Relaxed structures: Zn0.9375Mg0.0625Se/Zn0.3125Cd0.4375Mg0.25S on GaAs(001)

Each layer is strained to the substrate's lattice, and an alloy is one quasirandom cell.

Bulk Zn0.3125Cd0.4375Mg0.25S, strained in its (001) plane (7 Cd, 4 Mg, 16 S and 5 Zn atoms), relaxed in r2SCAN+rVV10:
32
Lattice="7.9917 0 0 0 7.9917 0 0 0 11.3065" pbc="T T T"
Mg 0.017 0.036 0.683
Cd 3.944 0.041 0.697
Cd 0.04 3.945 0.679
Cd 3.957 3.946 0.689
S 6.046 0 2.073
S 1.911 0.07 2.23
S 5.996 3.993 2.159
S 1.996 3.928 2.316
Zn 1.97 1.969 3.616
Cd 6.031 1.963 3.643
Mg 1.96 6.026 3.625
Cd 6.026 6.025 3.641
S 3.881 1.878 4.958
S 3.94 6.114 5.042
S 0.123 1.997 5.073
S 0.049 5.994 5.159
Zn 0.028 0.029 6.382
Zn 3.97 0.03 6.378
Zn 0.029 3.966 6.382
Cd 3.981 3.967 6.373
S 5.995 0.118 7.623
S 2.001 0.011 7.671
S 6.114 3.879 7.733
S 1.885 4.005 7.778
Mg 1.973 1.983 9.091
Zn 6.024 1.968 9.086
Mg 1.972 6.032 9.094
Cd 6.029 6.026 9.093
S 4.054 1.993 10.377
S 7.939 1.922 10.458
S 3.932 5.99 10.509
S 0.076 6.055 10.593

A superlattice of the two layers (12 Cd, 7 Mg, 24 S, 24 Se and 29 Zn atoms), relaxed in r2SCAN:
96
Lattice="7.9917 0 0 0 7.9917 0 0 0 34.0078" pbc="T T T"
Zn 3.962 0.007 0.747
Zn 0.033 0.008 0.767
Zn 0.033 3.986 0.751
Zn 3.963 3.986 0.76
Se 5.99 0.008 2.128
Se 5.993 3.988 2.123
Se 1.998 4.002 2.194
Se 2.003 7.986 2.199
Zn 5.993 1.997 3.544
Zn 5.993 5.995 3.537
Zn 2.002 1.998 3.567
Zn 2.001 5.995 3.595
Se 0.002 2 4.953
Se 3.997 2 4.957
Se 4.011 5.993 4.979
Se 7.98 5.994 4.976
Zn 0.011 0.015 6.368
Zn 3.987 0.015 6.37
Zn 0.011 3.982 6.37
Zn 3.987 3.983 6.372
Se 5.995 0.052 7.752
Se 5.995 3.944 7.753
Se 1.999 3.997 7.797
Se 1.999 7.99 7.798
Zn 1.999 1.998 9.212
Zn 5.993 1.999 9.209
Zn 2 5.993 9.219
Mg 5.992 5.994 9.217
Se 3.997 2 10.63
Se 7.99 1.998 10.624
Se 0.052 5.992 10.678
Se 3.944 5.989 10.685
Zn 0.01 0.014 12.052
Zn 3.984 0.014 12.057
Zn 0.01 3.98 12.056
Zn 3.982 3.979 12.07
Se 1.995 0.009 13.46
Se 1.989 3.984 13.472
Se 5.999 3.996 13.465
Se 5.995 7.988 13.455
Zn 1.983 1.992 14.867
Zn 6.004 1.993 14.867
Zn 1.984 5.996 14.855
Zn 6.005 5.995 14.884
Se 3.986 2 16.241
Se 0.005 1.948 16.276
Se 0.017 6.042 16.288
Se 3.976 5.988 16.251
Mg 0.035 0.01 17.899
Cd 3.932 0.007 17.934
Cd 0.049 3.985 17.911
Cd 3.939 3.984 17.941
S 6.06 7.986 19.278
S 5.997 4.005 19.383
S 1.902 0.046 19.462
S 1.986 3.948 19.562
Zn 1.966 1.967 20.825
Cd 6.033 1.964 20.846
Mg 1.963 6.026 20.866
Cd 6.032 6.033 20.863
S 3.88 1.878 22.159
S 0.121 1.997 22.278
S 3.944 6.115 22.258
S 0.051 5.994 22.378
Zn 0.029 0.032 23.583
Zn 3.969 0.034 23.58
Zn 0.03 3.964 23.586
Cd 3.978 3.963 23.579
S 5.996 0.122 24.814
S 2 0.008 24.869
S 6.116 3.883 24.933
S 1.882 3.998 24.985
Mg 1.968 1.971 26.283
Zn 6.029 1.968 26.271
Mg 1.967 6.03 26.282
Cd 6.037 6.035 26.283
S 4.053 1.989 27.543
S 7.941 1.907 27.646
S 3.93 5.998 27.678
S 0.082 6.076 27.786
Cd 0.039 3.947 29.141
Cd 3.956 3.946 29.143
Mg 0.02 0.042 29.2
Cd 3.948 0.045 29.167
S 6.033 0.008 30.568
S 5.991 3.988 30.606
S 1.937 0.076 30.721
S 1.999 3.916 30.761
Zn 1.99 1.985 32.092
Cd 5.994 1.986 32.118
Mg 1.996 6.001 32.052
Cd 5.997 6.005 32.098
S 0.114 1.993 33.507
S 3.874 1.994 33.495
S 0.072 5.996 33.536
S 3.925 5.996 33.527
